Relaxed structures from a DFT study of tBuCOOH adsorbed on bare TiN(100)

They can include metastable forms and reference structures, such as a clean host or a free molecule. Learned potentials proposed many of the starting structures, and made any amorphous part.

A slab (C5H10N52O2Ti52), relaxed in r2SCAN+rVV10 with the first 52 atoms held:
121
Lattice="10.77 0 0 0 10.77 0 0 0 27" pbc="T T F"
N 0 0 5
Ti 2.071 0.414 5
N 4.142 0.828 5
Ti 6.213 1.243 5
N 8.285 1.657 5
Ti 10.356 2.071 5
N 1.657 2.485 5
Ti 3.728 2.9 5
N 5.799 3.314 5
Ti 7.87 3.728 5
N 9.941 4.142 5
Ti 1.243 4.557 5
N 3.314 4.971 5
Ti 5.385 5.385 5
N 7.456 5.799 5
Ti 9.527 6.213 5
N 0.828 6.628 5
Ti 2.9 7.042 5
N 4.971 7.456 5
Ti 7.042 7.87 5
N 9.113 8.285 5
Ti 0.414 8.699 5
N 2.485 9.113 5
Ti 4.557 9.527 5
N 6.628 9.941 5
Ti 8.699 10.356 5
Ti 0 0 7.112
N 2.071 0.414 7.112
Ti 4.142 0.828 7.112
N 6.213 1.243 7.112
Ti 8.285 1.657 7.112
N 10.356 2.071 7.112
Ti 1.657 2.485 7.112
N 3.728 2.9 7.112
Ti 5.799 3.314 7.112
N 7.87 3.728 7.112
Ti 9.941 4.142 7.112
N 1.243 4.557 7.112
Ti 3.314 4.971 7.112
N 5.385 5.385 7.112
Ti 7.456 5.799 7.112
N 9.527 6.213 7.112
Ti 0.828 6.628 7.112
N 2.9 7.042 7.112
Ti 4.971 7.456 7.112
N 7.042 7.87 7.112
Ti 9.113 8.285 7.112
N 0.414 8.699 7.112
Ti 2.485 9.113 7.112
N 4.557 9.527 7.112
Ti 6.628 9.941 7.112
N 8.699 10.356 7.112
Ti 2.053 0.404 9.231
N 4.138 0.828 9.233
Ti 6.214 1.253 9.213
N 8.285 1.655 9.232
Ti 10.355 2.053 9.222
N 1.657 2.484 9.238
Ti 3.736 2.898 9.214
N 5.8 3.314 9.232
Ti 7.864 3.732 9.212
N 9.941 4.141 9.234
Ti 1.244 4.556 9.221
N 3.315 4.969 9.233
Ti 5.389 5.378 9.215
N 7.459 5.801 9.237
Ti 9.525 6.237 9.234
N 0.827 6.628 9.236
Ti 2.895 7.04 9.223
N 4.977 7.455 9.232
Ti 7.06 7.87 9.222
Ti 0.404 8.706 9.216
N 2.482 9.11 9.234
Ti 4.55 9.529 9.218
N 6.629 9.943 9.232
Ti 8.721 10.345 9.222
N 9.115 8.288 9.267
N 0.002 10.768 9.267
Ti 4.141 0.84 11.223
Ti 8.264 1.663 11.221
Ti 1.665 2.502 11.23
Ti 5.8 3.314 11.227
Ti 9.934 4.12 11.221
Ti 3.33 4.97 11.224
Ti 7.464 5.787 11.231
Ti 0.842 6.52 11.215
Ti 4.995 7.447 11.221
Ti 2.594 9.119 11.213
Ti 6.598 9.953 11.214
Ti 10.755 0.106 11.345
Ti 9.007 8.282 11.347
N 8.668 10.379 11.292
N 2.082 0.412 11.378
N 6.209 1.252 11.376
N 10.347 2.083 11.386
N 3.736 2.899 11.378
N 7.862 3.732 11.378
N 1.252 4.542 11.394
N 5.386 5.378 11.377
N 9.532 6.206 11.383
N 2.907 7.034 11.38
N 7.029 7.867 11.384
N 0.465 8.66 11.421
N 4.567 9.532 11.394
H 0.379 8.743 12.437
O 9.183 8.704 13.441
O 10.487 10.528 13.424
C 9.577 9.802 13.93
H 7.479 0.754 14.015
H 8.995 1.602 14.405
C 8.244 0.905 14.785
H 7.072 9.189 14.938
C 8.896 10.341 15.188
H 7.756 1.356 15.652
C 7.835 9.373 15.698
H 10.726 0.506 15.889
H 8.273 8.411 15.963
C 9.96 10.595 16.26
H 10.443 9.662 16.56
H 7.349 9.79 16.583
H 9.496 0.265 17.145

A slab (C5H10N52O2Ti52), relaxed in r2SCAN+rVV10 with the first 52 atoms held:
121
Lattice="10.77 0 0 0 10.77 0 0 0 27" pbc="T T F"
N 0 0 5
Ti 2.071 0.414 5
N 4.142 0.828 5
Ti 6.213 1.243 5
N 8.285 1.657 5
Ti 10.356 2.071 5
N 1.657 2.485 5
Ti 3.728 2.9 5
N 5.799 3.314 5
Ti 7.87 3.728 5
N 9.941 4.142 5
Ti 1.243 4.557 5
N 3.314 4.971 5
Ti 5.385 5.385 5
N 7.456 5.799 5
Ti 9.527 6.213 5
N 0.828 6.628 5
Ti 2.9 7.042 5
N 4.971 7.456 5
Ti 7.042 7.87 5
N 9.113 8.285 5
Ti 0.414 8.699 5
N 2.485 9.113 5
Ti 4.557 9.527 5
N 6.628 9.941 5
Ti 8.699 10.356 5
Ti 0 0 7.112
N 2.071 0.414 7.112
Ti 4.142 0.828 7.112
N 6.213 1.243 7.112
Ti 8.285 1.657 7.112
N 10.356 2.071 7.112
Ti 1.657 2.485 7.112
N 3.728 2.9 7.112
Ti 5.799 3.314 7.112
N 7.87 3.728 7.112
Ti 9.941 4.142 7.112
N 1.243 4.557 7.112
Ti 3.314 4.971 7.112
N 5.385 5.385 7.112
Ti 7.456 5.799 7.112
N 9.527 6.213 7.112
Ti 0.828 6.628 7.112
N 2.9 7.042 7.112
Ti 4.971 7.456 7.112
N 7.042 7.87 7.112
Ti 9.113 8.285 7.112
N 0.414 8.699 7.112
Ti 2.485 9.113 7.112
N 4.557 9.527 7.112
Ti 6.628 9.941 7.112
N 8.699 10.356 7.112
Ti 2.059 0.393 9.221
N 4.14 0.828 9.231
Ti 6.218 1.249 9.21
N 8.287 1.654 9.237
Ti 10.356 2.054 9.223
N 1.659 2.484 9.233
Ti 3.738 2.9 9.212
N 5.8 3.313 9.232
Ti 7.863 3.724 9.215
N 9.941 4.136 9.232
Ti 1.245 4.562 9.219
N 3.313 4.975 9.233
Ti 5.383 5.377 9.215
N 7.455 5.797 9.233
Ti 9.526 6.218 9.223
N 0.825 6.63 9.234
Ti 2.89 7.06 9.232
N 4.969 7.456 9.238
Ti 7.041 7.868 9.221
N 9.113 8.286 9.235
Ti 0.421 8.708 9.215
Ti 4.537 9.527 9.222
N 6.626 9.942 9.234
Ti 8.723 10.358 9.232
N 2.483 9.112 9.268
N 0.003 10.768 9.266
Ti 4.149 0.848 11.214
Ti 8.272 1.648 11.23
Ti 1.671 2.514 11.219
Ti 5.8 3.312 11.226
Ti 9.933 4.117 11.221
Ti 3.327 4.971 11.224
Ti 7.455 5.783 11.224
Ti 0.837 6.519 11.214
Ti 4.987 7.449 11.232
Ti 9.004 8.27 11.213
Ti 6.605 9.949 11.221
Ti 10.768 0.106 11.347
N 2.094 0.446 11.294
Ti 2.587 9.134 11.348
N 6.217 1.25 11.377
N 10.353 2.083 11.386
N 3.739 2.902 11.376
N 7.864 3.726 11.378
N 1.248 4.545 11.395
N 5.385 5.377 11.378
N 9.519 6.206 11.381
N 2.897 7.032 11.38
N 7.027 7.862 11.393
N 0.381 8.645 11.421
N 4.568 9.537 11.387
N 8.691 10.35 11.379
H 0.424 8.734 12.439
O 2.253 9.441 13.437
O 0.37 10.66 13.426
C 1.453 10.27 13.96
H 3.152 1.549 14.248
H 1.482 2.123 14.442
C 2.292 1.569 14.924
C 1.835 0.145 15.29
H 3.855 10.122 15.322
H 10.568 0.757 15.726
H 2.587 2.107 15.828
C 2.975 10.16 15.964
C 0.614 0.221 16.208
H 2.685 9.133 16.192
H 0.259 9.991 16.47
H 3.244 10.656 16.899
H 0.878 0.738 17.133

A slab (C5H10N52O2Ti52), relaxed in r2SCAN+rVV10 with the first 52 atoms held:
121
Lattice="10.77 0 0 0 10.77 0 0 0 27" pbc="T T F"
N 0 0 5
Ti 2.071 0.414 5
N 4.142 0.828 5
Ti 6.213 1.243 5
N 8.285 1.657 5
Ti 10.356 2.071 5
N 1.657 2.485 5
Ti 3.728 2.9 5
N 5.799 3.314 5
Ti 7.87 3.728 5
N 9.941 4.142 5
Ti 1.243 4.557 5
N 3.314 4.971 5
Ti 5.385 5.385 5
N 7.456 5.799 5
Ti 9.527 6.213 5
N 0.828 6.628 5
Ti 2.9 7.042 5
N 4.971 7.456 5
Ti 7.042 7.87 5
N 9.113 8.285 5
Ti 0.414 8.699 5
N 2.485 9.113 5
Ti 4.557 9.527 5
N 6.628 9.941 5
Ti 8.699 10.356 5
Ti 0 0 7.112
N 2.071 0.414 7.112
Ti 4.142 0.828 7.112
N 6.213 1.243 7.112
Ti 8.285 1.657 7.112
N 10.356 2.071 7.112
Ti 1.657 2.485 7.112
N 3.728 2.9 7.112
Ti 5.799 3.314 7.112
N 7.87 3.728 7.112
Ti 9.941 4.142 7.112
N 1.243 4.557 7.112
Ti 3.314 4.971 7.112
N 5.385 5.385 7.112
Ti 7.456 5.799 7.112
N 9.527 6.213 7.112
Ti 0.828 6.628 7.112
N 2.9 7.042 7.112
Ti 4.971 7.456 7.112
N 7.042 7.87 7.112
Ti 9.113 8.285 7.112
N 0.414 8.699 7.112
Ti 2.485 9.113 7.112
N 4.557 9.527 7.112
Ti 6.628 9.941 7.112
N 8.699 10.356 7.112
N 0.006 0.003 9.232
Ti 2.088 0.438 9.228
Ti 6.183 1.249 9.229
N 8.284 1.658 9.235
Ti 10.379 2.075 9.224
Ti 3.728 2.894 9.161
N 5.787 3.308 9.244
Ti 7.849 3.728 9.227
N 9.937 4.142 9.237
Ti 1.263 4.542 9.232
N 3.316 4.957 9.245
Ti 5.375 5.364 9.234
N 7.452 5.798 9.23
Ti 9.53 6.22 9.21
N 0.831 6.622 9.233
Ti 2.901 7.022 9.227
N 4.97 7.459 9.232
Ti 7.049 7.869 9.21
N 9.114 8.284 9.229
Ti 0.408 8.699 9.211
N 2.487 9.11 9.238
Ti 4.556 9.55 9.217
N 6.626 9.945 9.233
Ti 8.695 10.348 9.209
N 4.138 0.838 9.28
N 1.668 2.489 9.252
Ti 8.309 1.651 11.218
Ti 9.919 4.152 11.225
Ti 7.457 5.815 11.215
Ti 0.816 6.623 11.22
Ti 4.979 7.48 11.214
Ti 9.114 8.284 11.223
Ti 2.471 9.088 11.223
Ti 6.65 9.945 11.222
Ti 10.765 10.751 11.213
N 2.051 0.39 11.324
N 6.236 1.237 11.348
Ti 1.545 2.493 11.31
Ti 5.874 3.324 11.262
Ti 3.309 5.043 11.268
Ti 4.171 0.703 11.398
N 10.344 2.065 11.395
N 7.872 3.732 11.384
N 1.227 4.571 11.364
N 5.4 5.404 11.355
N 9.524 6.221 11.376
N 2.896 7.043 11.385
N 7.052 7.871 11.372
N 0.407 8.695 11.377
N 4.563 9.512 11.397
N 8.7 10.347 11.374
N 3.745 2.967 11.794
C 3.577 2.472 13.178
O 4.001 1.21 13.307
O 2.034 2.449 13.382
H 5.974 4.079 13.4
H 4.002 5.38 13.413
H 1.896 1.561 13.737
H 6.045 2.428 14.116
H 2.435 4.763 14.056
C 5.631 3.432 14.22
C 3.516 4.794 14.207
C 4.105 3.389 14.314
H 6.058 3.889 15.117
H 3.711 5.363 15.119
H 4.07 1.742 15.726
C 3.713 2.77 15.658
H 2.631 2.777 15.793
H 4.157 3.348 16.472

A slab (C5H10N52O2Ti52), relaxed in r2SCAN+rVV10 with the first 52 atoms held:
121
Lattice="10.77 0 0 0 10.77 0 0 0 27" pbc="T T F"
N 0 0 5
Ti 2.071 0.414 5
N 4.142 0.828 5
Ti 6.213 1.243 5
N 8.285 1.657 5
Ti 10.356 2.071 5
N 1.657 2.485 5
Ti 3.728 2.9 5
N 5.799 3.314 5
Ti 7.87 3.728 5
N 9.941 4.142 5
Ti 1.243 4.557 5
N 3.314 4.971 5
Ti 5.385 5.385 5
N 7.456 5.799 5
Ti 9.527 6.213 5
N 0.828 6.628 5
Ti 2.9 7.042 5
N 4.971 7.456 5
Ti 7.042 7.87 5
N 9.113 8.285 5
Ti 0.414 8.699 5
N 2.485 9.113 5
Ti 4.557 9.527 5
N 6.628 9.941 5
Ti 8.699 10.356 5
Ti 0 0 7.112
N 2.071 0.414 7.112
Ti 4.142 0.828 7.112
N 6.213 1.243 7.112
Ti 8.285 1.657 7.112
N 10.356 2.071 7.112
Ti 1.657 2.485 7.112
N 3.728 2.9 7.112
Ti 5.799 3.314 7.112
N 7.87 3.728 7.112
Ti 9.941 4.142 7.112
N 1.243 4.557 7.112
Ti 3.314 4.971 7.112
N 5.385 5.385 7.112
Ti 7.456 5.799 7.112
N 9.527 6.213 7.112
Ti 0.828 6.628 7.112
N 2.9 7.042 7.112
Ti 4.971 7.456 7.112
N 7.042 7.87 7.112
Ti 9.113 8.285 7.112
N 0.414 8.699 7.112
Ti 2.485 9.113 7.112
N 4.557 9.527 7.112
Ti 6.628 9.941 7.112
N 8.699 10.356 7.112
Ti 2.053 0.404 9.233
N 4.138 0.828 9.233
Ti 6.213 1.252 9.212
N 8.285 1.655 9.231
Ti 10.356 2.052 9.222
N 1.657 2.484 9.238
Ti 3.736 2.898 9.214
N 5.8 3.314 9.232
Ti 7.864 3.733 9.21
N 9.941 4.141 9.234
Ti 1.245 4.556 9.221
N 3.316 4.969 9.233
Ti 5.389 5.378 9.215
N 7.459 5.802 9.237
Ti 9.525 6.238 9.232
N 0.827 6.628 9.235
Ti 2.895 7.041 9.223
N 4.977 7.456 9.232
Ti 7.059 7.871 9.223
Ti 0.405 8.706 9.215
N 2.483 9.11 9.235
Ti 4.551 9.53 9.219
N 6.629 9.943 9.233
Ti 8.72 10.344 9.221
N 9.114 8.288 9.266
N 0.001 10.768 9.268
Ti 4.141 0.841 11.224
Ti 8.266 1.664 11.214
Ti 1.664 2.502 11.231
Ti 5.801 3.315 11.226
Ti 9.934 4.12 11.221
Ti 3.33 4.97 11.224
Ti 7.465 5.787 11.23
Ti 0.843 6.519 11.214
Ti 4.995 7.448 11.221
Ti 2.594 9.121 11.214
Ti 6.599 9.955 11.22
Ti 10.75 0.103 11.348
Ti 9.007 8.281 11.347
N 8.667 10.378 11.293
N 2.081 0.412 11.381
N 6.211 1.254 11.376
N 10.346 2.083 11.386
N 3.736 2.9 11.378
N 7.863 3.732 11.377
N 1.252 4.542 11.393
N 5.387 5.378 11.378
N 9.533 6.206 11.379
N 2.908 7.034 11.381
N 7.03 7.867 11.386
N 0.469 8.666 11.421
N 4.568 9.533 11.395
H 0.372 8.711 12.438
O 9.227 8.654 13.426
O 10.435 10.544 13.437
C 9.594 9.75 13.95
H 7.354 0.455 14.172
H 6.982 9.513 14.473
C 7.442 10.409 14.897
H 9.475 1.468 15.16
C 8.914 10.143 15.26
H 8.559 8.075 15.819
H 6.886 10.695 15.792
C 9.541 0.629 15.854
H 10.596 0.472 16.082
C 8.995 8.976 16.248
H 10.032 8.764 16.517
H 9.024 0.898 16.777
H 8.454 9.229 17.163

A slab (C5H10N52O2Ti52), relaxed in r2SCAN+rVV10 with the first 52 atoms held:
121
Lattice="10.77 0 0 0 10.77 0 0 0 27" pbc="T T F"
N 0 0 5
Ti 2.071 0.414 5
N 4.142 0.828 5
Ti 6.213 1.243 5
N 8.285 1.657 5
Ti 10.356 2.071 5
N 1.657 2.485 5
Ti 3.728 2.9 5
N 5.799 3.314 5
Ti 7.87 3.728 5
N 9.941 4.142 5
Ti 1.243 4.557 5
N 3.314 4.971 5
Ti 5.385 5.385 5
N 7.456 5.799 5
Ti 9.527 6.213 5
N 0.828 6.628 5
Ti 2.9 7.042 5
N 4.971 7.456 5
Ti 7.042 7.87 5
N 9.113 8.285 5
Ti 0.414 8.699 5
N 2.485 9.113 5
Ti 4.557 9.527 5
N 6.628 9.941 5
Ti 8.699 10.356 5
Ti 0 0 7.112
N 2.071 0.414 7.112
Ti 4.142 0.828 7.112
N 6.213 1.243 7.112
Ti 8.285 1.657 7.112
N 10.356 2.071 7.112
Ti 1.657 2.485 7.112
N 3.728 2.9 7.112
Ti 5.799 3.314 7.112
N 7.87 3.728 7.112
Ti 9.941 4.142 7.112
N 1.243 4.557 7.112
Ti 3.314 4.971 7.112
N 5.385 5.385 7.112
Ti 7.456 5.799 7.112
N 9.527 6.213 7.112
Ti 0.828 6.628 7.112
N 2.9 7.042 7.112
Ti 4.971 7.456 7.112
N 7.042 7.87 7.112
Ti 9.113 8.285 7.112
N 0.414 8.699 7.112
Ti 2.485 9.113 7.112
N 4.557 9.527 7.112
Ti 6.628 9.941 7.112
N 8.699 10.356 7.112
Ti 2.046 0.41 9.227
N 4.141 0.83 9.24
Ti 6.234 1.247 9.225
Ti 10.337 2.084 9.232
N 1.652 2.485 9.244
Ti 3.728 2.897 9.221
N 5.808 3.314 9.243
Ti 7.904 3.716 9.23
N 9.942 4.139 9.234
Ti 1.214 4.551 9.223
N 3.31 4.968 9.239
Ti 5.393 5.384 9.223
N 7.461 5.794 9.243
Ti 9.533 6.183 9.218
N 0.827 6.629 9.241
Ti 2.9 7.042 9.226
N 4.971 7.455 9.237
Ti 7.04 7.871 9.223
N 9.113 8.283 9.24
Ti 0.412 8.71 9.226
N 2.481 9.114 9.241
Ti 4.549 9.528 9.222
N 6.631 9.943 9.238
Ti 8.714 10.38 9.216
N 10.767 0.006 9.263
N 8.286 1.658 9.264
Ti 4.143 0.832 11.226
Ti 1.658 2.487 11.234
Ti 5.801 3.31 11.232
Ti 3.319 4.968 11.225
Ti 7.459 5.797 11.235
Ti 0.828 6.625 11.233
Ti 4.97 7.453 11.23
Ti 9.112 8.282 11.221
Ti 2.477 9.119 11.235
Ti 6.625 9.937 11.223
N 10.371 2.092 11.296
N 1.26 4.563 11.349
N 9.526 6.223 11.349
N 8.681 10.325 11.297
N 2.076 0.417 11.368
N 6.206 1.237 11.369
Ti 8.29 1.652 11.383
N 3.73 2.9 11.378
N 7.863 3.73 11.359
Ti 9.95 4.156 11.45
N 5.387 5.385 11.38
N 2.901 7.041 11.378
N 7.04 7.868 11.378
N 0.411 8.692 11.373
N 4.552 9.526 11.378
Ti 10.757 10.765 11.383
H 9.998 4.179 13.21
O 10.484 0.245 13.406
O 8.578 1.426 13.407
C 9.584 0.93 13.984
H 0.304 2.872 15.111
H 1.158 1.323 15.272
C 9.767 1.173 15.479
H 8.571 2.978 15.528
C 0.328 1.922 15.649
H 10.649 9.98 15.785
H 7.663 1.512 15.907
C 8.623 2.014 16.035
H 8.901 10.032 16.069
C 9.836 10.585 16.186
H 0.497 2.126 16.709
H 8.782 2.186 17.102
H 10.006 10.737 17.254

A slab (C5H10N52O2Ti52), relaxed in rev-vdW-DF2 with the first 52 atoms held:
121
Lattice="10.7851 0 0 0 10.7851 0 0 0 27.0378" pbc="T T F"
N 0 0 5.007
Ti 2.074 0.415 5.007
N 4.148 0.829 5.007
Ti 6.222 1.245 5.007
N 8.297 1.659 5.007
Ti 10.37 2.074 5.007
N 1.659 2.489 5.007
Ti 3.733 2.904 5.007
N 5.807 3.319 5.007
Ti 7.881 3.733 5.007
N 9.955 4.148 5.007
Ti 1.245 4.563 5.007
N 3.319 4.978 5.007
Ti 5.393 5.393 5.007
N 7.466 5.807 5.007
Ti 9.54 6.222 5.007
N 0.829 6.637 5.007
Ti 2.904 7.052 5.007
N 4.978 7.466 5.007
Ti 7.052 7.881 5.007
N 9.126 8.297 5.007
Ti 0.415 8.711 5.007
N 2.489 9.126 5.007
Ti 4.563 9.54 5.007
N 6.637 9.955 5.007
Ti 8.711 10.37 5.007
Ti 0 0 7.122
N 2.074 0.415 7.122
Ti 4.148 0.829 7.122
N 6.222 1.245 7.122
Ti 8.297 1.659 7.122
N 10.37 2.074 7.122
Ti 1.659 2.489 7.122
N 3.733 2.904 7.122
Ti 5.807 3.319 7.122
N 7.881 3.733 7.122
Ti 9.955 4.148 7.122
N 1.245 4.563 7.122
Ti 3.319 4.978 7.122
N 5.393 5.393 7.122
Ti 7.466 5.807 7.122
N 9.54 6.222 7.122
Ti 0.829 6.637 7.122
N 2.904 7.052 7.122
Ti 4.978 7.466 7.122
N 7.052 7.881 7.122
Ti 9.126 8.297 7.122
N 0.415 8.711 7.122
Ti 2.489 9.126 7.122
N 4.563 9.54 7.122
Ti 6.637 9.955 7.122
N 8.711 10.37 7.122
N 0.006 0.002 9.246
Ti 2.092 0.439 9.239
Ti 6.191 1.25 9.238
N 8.297 1.66 9.248
Ti 10.394 2.078 9.233
Ti 3.732 2.897 9.166
Ti 7.862 3.733 9.235
Ti 1.264 4.547 9.242
Ti 5.383 5.373 9.242
N 7.463 5.806 9.244
Ti 9.543 6.228 9.22
N 0.832 6.631 9.247
Ti 2.905 7.033 9.234
N 4.977 7.47 9.246
Ti 7.058 7.88 9.22
N 9.127 8.296 9.244
Ti 0.409 8.711 9.22
Ti 4.561 9.565 9.228
N 6.636 9.959 9.248
Ti 8.708 10.364 9.219
N 4.144 0.839 9.29
N 1.671 2.492 9.264
N 5.795 3.312 9.256
N 9.951 4.148 9.251
N 3.321 4.965 9.257
N 2.49 9.123 9.253
Ti 8.317 1.653 11.232
Ti 9.935 4.158 11.241
Ti 7.467 5.823 11.23
Ti 0.818 6.633 11.235
Ti 4.986 7.487 11.229
Ti 9.127 8.295 11.238
Ti 2.474 9.103 11.239
Ti 6.659 9.958 11.238
Ti 10.78 10.766 11.229
N 2.055 0.391 11.342
Ti 1.555 2.496 11.328
Ti 5.875 3.33 11.274
Ti 3.314 5.043 11.279
Ti 4.177 0.71 11.411
N 6.244 1.24 11.365
N 10.359 2.068 11.407
N 7.881 3.736 11.396
N 1.23 4.577 11.38
N 5.406 5.41 11.371
N 9.537 6.228 11.39
N 2.901 7.05 11.397
N 7.06 7.882 11.386
N 0.408 8.708 11.391
N 4.569 9.525 11.411
N 8.712 10.362 11.388
N 3.753 2.974 11.835
C 3.586 2.473 13.223
O 4.011 1.204 13.338
O 2.024 2.45 13.417
H 5.994 4.058 13.44
H 3.986 5.379 13.448
H 1.883 1.547 13.764
H 2.429 4.77 14.149
H 6.064 2.421 14.211
C 5.642 3.433 14.285
C 3.522 4.797 14.268
C 4.111 3.387 14.37
H 6.064 3.923 15.178
H 3.75 5.378 15.176
C 3.714 2.76 15.716
H 4.074 1.724 15.78
H 2.623 2.765 15.849
H 4.159 3.337 16.541

A slab (C5H10N52O2Ti52), relaxed in vdW-DF2 with the first 52 atoms held:
121
Lattice="11.0371 0 0 0 11.0371 0 0 0 27.6696" pbc="T T F"
N 0 0 5.124
Ti 2.122 0.424 5.124
N 4.245 0.849 5.124
Ti 6.367 1.274 5.124
N 8.491 1.698 5.124
Ti 10.613 2.122 5.124
N 1.698 2.547 5.124
Ti 3.821 2.972 5.124
N 5.943 3.396 5.124
Ti 8.065 3.821 5.124
N 10.188 4.245 5.124
Ti 1.274 4.67 5.124
N 3.396 5.094 5.124
Ti 5.519 5.519 5.124
N 7.641 5.943 5.124
Ti 9.763 6.367 5.124
N 0.849 6.792 5.124
Ti 2.972 7.217 5.124
N 5.094 7.641 5.124
Ti 7.217 8.065 5.124
N 9.339 8.491 5.124
Ti 0.424 8.915 5.124
N 2.547 9.339 5.124
Ti 4.67 9.763 5.124
N 6.792 10.188 5.124
Ti 8.915 10.613 5.124
Ti 0 0 7.288
N 2.122 0.424 7.288
Ti 4.245 0.849 7.288
N 6.367 1.274 7.288
Ti 8.491 1.698 7.288
N 10.613 2.122 7.288
Ti 1.698 2.547 7.288
N 3.821 2.972 7.288
Ti 5.943 3.396 7.288
N 8.065 3.821 7.288
Ti 10.188 4.245 7.288
N 1.274 4.67 7.288
Ti 3.396 5.094 7.288
N 5.519 5.519 7.288
Ti 7.641 5.943 7.288
N 9.763 6.367 7.288
Ti 0.849 6.792 7.288
N 2.972 7.217 7.288
Ti 5.094 7.641 7.288
N 7.217 8.065 7.288
Ti 9.339 8.491 7.288
N 0.424 8.915 7.288
Ti 2.547 9.339 7.288
N 4.67 9.763 7.288
Ti 6.792 10.188 7.288
N 8.915 10.613 7.288
Ti 3.789 2.96 9.338
Ti 10.668 2.13 9.444
Ti 8.059 3.827 9.434
Ti 9.767 6.381 9.433
Ti 2.969 7.196 9.45
Ti 7.228 8.069 9.431
Ti 0.417 8.916 9.432
Ti 4.669 9.78 9.438
Ti 8.91 10.603 9.429
N 0.008 0.003 9.473
Ti 2.148 0.476 9.478
N 4.237 0.864 9.53
Ti 6.315 1.279 9.469
N 8.494 1.7 9.474
N 1.714 2.551 9.524
N 5.924 3.392 9.492
N 10.187 4.246 9.471
Ti 1.304 4.628 9.465
N 3.401 5.073 9.511
Ti 5.508 5.502 9.458
N 7.638 5.945 9.464
N 0.853 6.78 9.477
N 5.092 7.645 9.471
N 9.342 8.493 9.464
N 2.546 9.335 9.485
N 6.788 10.196 9.471
Ti 8.504 1.683 11.489
Ti 6.077 3.436 11.53
Ti 10.137 4.284 11.498
Ti 7.637 5.978 11.495
Ti 0.83 6.79 11.503
Ti 5.108 7.665 11.499
Ti 9.34 8.487 11.507
Ti 2.52 9.289 11.511
Ti 6.833 10.2 11.504
Ti -0.001 10.988 11.497
N 2.11 0.419 11.628
N 6.382 1.28 11.618
N 10.572 2.111 11.642
N 1.258 4.668 11.623
Ti 3.399 5.187 11.581
N 5.543 5.544 11.632
N 9.759 6.378 11.644
N 7.226 8.072 11.637
N 0.417 8.908 11.648
N 8.912 10.603 11.643
Ti 4.247 0.656 11.671
N 8.061 3.833 11.653
N 2.968 7.204 11.661
N 4.67 9.745 11.675
Ti 1.451 2.55 11.918
N 3.905 3.15 12.305
C 4.119 2.611 13.534
O 4.269 1.332 13.654
O 1.347 2.562 13.829
H 4.016 5.464 13.98
H 6.25 4.285 14.193
H 0.567 2.215 14.285
H 2.508 4.676 14.549
C 3.572 4.813 14.745
C 4.3 3.451 14.829
C 5.832 3.684 15.009
H 6.368 2.734 15.056
H 3.682 5.352 15.691
H 2.707 2.453 15.941
H 6.017 4.231 15.938
C 3.772 2.657 16.052
H 4.296 1.708 16.156
H 3.928 3.244 16.962

A slab (C5H10N52O2Ti52), relaxed in rev-vdW-DF2 with the first 52 atoms held:
121
Lattice="10.7851 0 0 0 10.7851 0 0 0 27.0378" pbc="T T F"
N 0 0 5.007
Ti 2.074 0.415 5.007
N 4.148 0.829 5.007
Ti 6.222 1.245 5.007
N 8.297 1.659 5.007
Ti 10.37 2.074 5.007
N 1.659 2.489 5.007
Ti 3.733 2.904 5.007
N 5.807 3.319 5.007
Ti 7.881 3.733 5.007
N 9.955 4.148 5.007
Ti 1.245 4.563 5.007
N 3.319 4.978 5.007
Ti 5.393 5.393 5.007
N 7.466 5.807 5.007
Ti 9.54 6.222 5.007
N 0.829 6.637 5.007
Ti 2.904 7.052 5.007
N 4.978 7.466 5.007
Ti 7.052 7.881 5.007
N 9.126 8.297 5.007
Ti 0.415 8.711 5.007
N 2.489 9.126 5.007
Ti 4.563 9.54 5.007
N 6.637 9.955 5.007
Ti 8.711 10.37 5.007
Ti 0 0 7.122
N 2.074 0.415 7.122
Ti 4.148 0.829 7.122
N 6.222 1.245 7.122
Ti 8.297 1.659 7.122
N 10.37 2.074 7.122
Ti 1.659 2.489 7.122
N 3.733 2.904 7.122
Ti 5.807 3.319 7.122
N 7.881 3.733 7.122
Ti 9.955 4.148 7.122
N 1.245 4.563 7.122
Ti 3.319 4.978 7.122
N 5.393 5.393 7.122
Ti 7.466 5.807 7.122
N 9.54 6.222 7.122
Ti 0.829 6.637 7.122
N 2.904 7.052 7.122
Ti 4.978 7.466 7.122
N 7.052 7.881 7.122
Ti 9.126 8.297 7.122
N 0.415 8.711 7.122
Ti 2.489 9.126 7.122
N 4.563 9.54 7.122
Ti 6.637 9.955 7.122
N 8.711 10.37 7.122
Ti 2.049 0.411 9.236
Ti 6.243 1.249 9.234
Ti 10.351 2.086 9.242
Ti 3.733 2.902 9.229
Ti 7.915 3.721 9.241
N 9.956 4.145 9.246
Ti 1.215 4.557 9.233
Ti 5.4 5.392 9.231
Ti 9.546 6.192 9.228
Ti 2.904 7.052 9.234
Ti 7.05 7.881 9.231
Ti 0.413 8.724 9.234
Ti 4.556 9.541 9.23
Ti 8.726 10.395 9.227
N 10.782 0.006 9.273
N 4.146 0.831 9.253
N 8.298 1.661 9.275
N 1.654 2.488 9.258
N 5.816 3.318 9.256
N 3.314 4.975 9.251
N 7.471 5.802 9.256
N 0.828 6.639 9.255
N 4.978 7.465 9.25
N 9.126 8.295 9.252
N 2.484 9.127 9.255
N 6.641 9.957 9.251
Ti 4.148 0.833 11.24
Ti 1.66 2.491 11.248
Ti 5.809 3.315 11.246
Ti 3.322 4.975 11.239
Ti 7.47 5.805 11.249
Ti 0.83 6.635 11.248
Ti 4.977 7.463 11.244
Ti 9.124 8.292 11.234
Ti 2.482 9.131 11.249
Ti 6.633 9.95 11.237
N 10.386 2.095 11.316
N 8.693 10.339 11.313
N 2.079 0.418 11.383
N 6.214 1.238 11.382
Ti 8.302 1.654 11.395
N 3.736 2.904 11.391
N 7.873 3.735 11.376
N 1.262 4.57 11.365
N 5.395 5.392 11.393
N 9.539 6.232 11.364
N 2.905 7.051 11.392
N 7.05 7.879 11.392
N 0.411 8.704 11.386
N 4.558 9.539 11.392
Ti 10.773 10.782 11.393
Ti 9.964 4.163 11.451
H 10.015 4.196 13.224
O 10.497 0.231 13.427
O 8.575 1.412 13.427
C 9.566 0.88 14.017
H 10.753 2.944 15.264
H 1.04 1.518 15.377
C 9.693 1.046 15.533
H 8.246 2.67 15.68
H 0.071 9.993 15.748
C 0.118 1.975 15.766
H 7.545 1.056 15.931
H 9.105 9.775 16.006
C 8.43 1.681 16.12
C 9.954 10.457 16.17
H 0.243 2.152 16.845
H 8.547 1.796 17.208
H 10.092 10.572 17.256
